Relaxed surfaces of Ca2PbZrO6 (P-1)

Miller indices refer to the conventional cell with roughly a = 9.8 Å, b = 5.7 Å, c = 6.0 Å, alpha = 62.1°, beta = 105.7°, gamma = 90.0°. A slab's termination, or an adsorbate's site, needn't be the most stable one. Unless it was free, the lattice is the bulk crystal's, which may come from another functional.

A (001) slab (12 Ca, 36 O, 6 Pb and 6 Zr atoms), relaxed in r2SCAN:
60
Lattice="5.6485 0 0 -0.0531 9.7894 0 0 0 29.4517" pbc="T T F"
Ca 2.737 6.515 7.846
Ca 0.058 1.703 7.9
O 3.573 1.591 8.372
O 0.98 3.604 8.408
O 3.963 4.823 8.438
O 1.003 9.627 8.412
O 0.655 6.521 8.471
O 3.781 8.321 8.459
Pb 2.832 3.315 9.41
Zr 5.589 8.178 9.404
Pb 2.821 0.032 9.744
Zr 0 4.977 9.786
O 2.053 1.79 10.793
O 4.56 3.483 10.805
O 1.813 4.757 10.804
O 4.956 6.655 10.806
O 1.608 8.332 10.804
O 4.661 9.586 10.793
Ca 5.623 1.67 11.794
Ca 2.814 6.611 11.769
Ca 2.849 3.352 12.587
Ca -0.045 8.222 12.606
O 0.995 0.301 13.538
O 3.954 1.536 13.523
O 0.749 3.194 13.521
O 3.713 5.262 13.543
O 1.189 6.526 13.55
O 3.47 8.129 13.556
Zr 2.828 0.062 14.417
Pb -0.005 4.993 14.425
Pb 0.006 1.719 15.027
Zr 2.822 6.65 15.034
O 4.461 0.186 15.902
O 1.937 1.45 15.909
O 4.901 3.517 15.931
O 1.696 5.175 15.928
O 4.655 6.411 15.914
O 2.127 8.372 15.896
Ca -0.007 8.279 16.846
Ca 2.801 3.36 16.865
Ca 2.836 0.1 17.683
Ca 0.027 5.042 17.658
O 0.693 0.056 18.646
O 3.837 1.955 18.648
O 1.09 3.229 18.647
O 3.989 8.169 18.648
O 3.597 4.922 18.659
O 0.936 6.915 18.659
Zr 0.002 1.735 19.666
Pb 2.829 6.68 19.708
Pb 2.818 3.396 20.041
Zr 0.008 8.323 20.048
O 4.995 0.19 20.981
O 1.687 1.889 21.014
O 4.67 3.108 21.044
O 4.594 6.875 21.04
O 1.816 8.181 20.993
O 2.077 5.121 21.08
Ca 2.913 0.197 21.606
Ca 5.592 5.009 21.551

A (11-1) slab (16 Ca, 48 O, 8 Pb and 8 Zr atoms), relaxed in r2SCAN:
80
Lattice="9.9987 0 0 -3.6674 9.3304 0 0 0 26.8578" pbc="T T F"
O -1.884 5.022 7.545
O 5.033 0.263 7.748
O 5.06 5.696 8.348
O 2.071 1.088 8.407
O 7.62 2.189 8.395
O 0.766 6.985 8.408
Pb 6.529 4.177 8.634
Zr -0.278 8.94 8.742
Ca -0.13 1.942 8.77
Ca 2.954 6.555 8.816
Zr 6.261 0.9 9.141
Pb -0.622 5.614 9.134
Ca 2.969 3.036 9.18
Ca 6.073 7.602 9.154
O 3.831 8.544 9.406
O 5.177 2.77 9.517
O 0.744 3.894 9.472
O -1.697 7.556 9.508
O 4.446 0.165 10.337
O 7.687 4.779 10.357
O -0.143 0.435 10.477
O 3.045 5.082 10.58
O 6.867 1.315 11.272
O 2.439 2.462 11.342
O 0.104 5.982 11.338
O 5.546 6.999 11.308
Zr 1.273 4.364 11.605
Pb 4.452 8.97 11.605
Ca 4.662 1.989 11.829
Ca -2.169 6.706 11.762
Ca 7.69 3.319 12.113
Ca 0.87 8.012 12.116
Pb 1.07 1.054 12.173
Zr 4.208 5.673 12.168
O -0.03 3.012 12.468
O 5.388 4.05 12.54
O 3.104 7.562 12.472
O -1.365 8.694 12.623
O 2.426 4.967 13.191
O 9.318 0.259 13.281
O 7.805 5.279 13.577
O 4.699 0.572 13.666
O 4.822 6.175 14.234
O 1.737 1.489 14.318
O 7.155 2.526 14.389
O 0.353 7.307 14.386
Ca -0.565 2.22 14.745
Pb 6.055 4.485 14.685
Ca 2.588 6.857 14.742
Zr -0.751 9.196 14.69
Ca 2.463 3.549 15.029
Ca 5.627 8.163 15.096
Zr 5.852 1.174 15.253
Pb -0.994 5.899 15.253
O 4.686 3.077 15.516
O -2.089 7.87 15.549
O 3.354 8.887 15.52
O 0.257 4.224 15.585
O 4.08 0.457 16.278
O 7.268 5.103 16.381
O 9.436 0.759 16.501
O 2.679 5.374 16.521
O 1.948 2.768 17.34
O 6.381 1.645 17.386
O 5.154 7.313 17.35
O -0.373 6.325 17.451
Ca 4.156 2.502 17.677
Zr 0.863 4.639 17.717
Ca -2.616 7.267 17.704
Pb 4.079 9.255 17.724
Ca 0.503 8.314 18.042
Ca 7.255 3.597 18.088
Zr 3.736 5.929 18.116
Pb 0.596 1.362 18.224
O 2.691 7.884 18.45
O -0.495 3.35 18.463
O 5.054 4.451 18.451
O -1.602 9.173 18.509
O 2.092 5.275 19.11
O 9.008 0.516 19.313

A (101) slab (12 Ca, 36 O, 6 Pb and 6 Zr atoms), relaxed in r2SCAN:
60
Lattice="5.6485 0 0 2.7715 12.5458 0 0 0 27.662" pbc="T T F"
O 1.193 1.574 7.685
O 3.845 0.457 8.125
Ca 5.579 11.08 8.152
O 3.497 11.222 8.814
Pb 2.787 2.29 8.864
Zr 5.679 0.598 8.987
O 2.292 4.338 8.988
O 6.695 9.691 9.44
O 4.716 2.41 9.802
Ca 5.824 4.343 9.897
Ca 2.833 6.323 10.026
O 3.714 8.397 9.981
O 1.622 1.274 10.373
Zr 2.778 10.291 10.596
O 6.327 6.555 10.66
Pb 5.599 8.615 10.913
O 7.758 12.236 10.9
O 4.011 5.023 11.462
O 4.559 10.46 11.682
Ca 5.615 12.512 11.813
Ca 5.644 1.787 11.966
O 1.02 3.917 11.996
O 7.311 9.335 12.144
Pb 5.669 5.831 12.74
O 3.516 2.112 12.838
Zr 2.864 4.048 12.898
O 4.913 7.813 12.887
O 1.239 0.649 13.496
O 1.961 5.958 13.618
Ca 2.802 8.111 13.777
Ca 5.672 9.879 13.885
O 6.514 12.032 14.044
O 4.464 4.794 14.166
Zr 2.839 1.396 14.764
O 2.187 3.331 14.824
O 3.562 10.176 14.775
Pb 2.805 12.159 14.922
O 6.813 8.654 15.518
O 4.683 1.527 15.666
Ca 5.707 3.657 15.696
Ca 2.859 5.477 15.849
O 3.915 7.529 15.98
O 1.692 0.421 16.2
Pb 2.876 9.374 16.749
O 6.365 5.754 16.762
O 7.796 11.435 17.002
Zr 5.696 7.698 17.066
O 4.081 4.17 17.289
Ca 5.642 11.666 17.636
O 4.761 9.593 17.681
Ca 5.528 1.1 17.765
O 0.987 3.034 17.86
O 7.428 8.299 18.222
O 3.411 1.105 18.674
Zr 5.672 4.846 18.675
Pb 2.916 3.154 18.798
O 4.977 6.768 18.848
O 1.858 4.987 19.537
Ca 2.895 6.909 19.51
O 4.51 3.87 19.978

A (1-10) slab (12 Ca, 36 O, 6 Pb and 6 Zr atoms), relaxed in r2SCAN:
60
Lattice="6.0573 0 0 -0.0531 11.3286 0 0 0 25.9054" pbc="T T F"
O 0.47 3.581 7.547
O 0.482 9.244 7.617
O 3.482 2.468 7.763
Ca 5.586 1.536 7.941
Ca 5.531 7.266 7.911
O 3.381 8.171 7.901
Pb 2.343 4.218 8.088
Zr 2.262 9.805 8.199
O 3.922 11.113 8.634
O 3.953 5.494 8.654
O 1.231 0.272 8.87
O 1.219 6.058 8.915
Pb 2.875 1.439 9.637
Ca 5.695 4.305 9.696
Zr 2.816 7.102 9.652
Ca 5.603 10.011 9.742
O 1.94 8.975 10.014
O 1.964 3.359 10.055
O 4.882 7.806 10.1
O 5.023 2.118 10.181
O 3.102 0.708 11.643
O 2.994 6.399 11.574
O 5.982 5.203 11.819
O 5.953 10.939 11.878
Zr 5.129 1.441 12.108
Ca 2.151 4.287 12.104
Pb 5.079 7.133 12.115
Ca 2.099 9.978 12.077
O 0.591 2.574 12.901
O 0.579 8.346 12.928
O 3.9 3.075 12.977
O 3.887 8.847 13.005
Ca 2.38 1.443 13.829
Pb 5.457 4.288 13.791
Ca 2.328 7.133 13.801
Zr 5.407 9.98 13.798
O 4.582 0.482 14.027
O 4.554 6.218 14.087
O 1.484 5.022 14.331
O 1.377 10.712 14.263
O 5.513 9.302 15.725
O 5.654 3.614 15.806
O 2.539 2.445 15.892
O 2.515 8.062 15.851
Ca 4.933 1.41 16.164
Ca 4.841 7.115 16.21
Zr 1.662 4.318 16.254
Pb 1.604 9.982 16.269
O 3.259 5.362 16.99
O 3.247 11.149 17.035
O 0.557 0.308 17.271
O 0.525 5.927 17.251
Zr 2.216 1.616 17.706
Pb 2.135 7.202 17.817
O 1.097 3.25 18.005
Ca 5.005 4.154 17.995
Ca 4.95 9.884 17.964
O 0.997 8.952 18.143
O 3.997 2.177 18.289
O 4.009 7.839 18.358
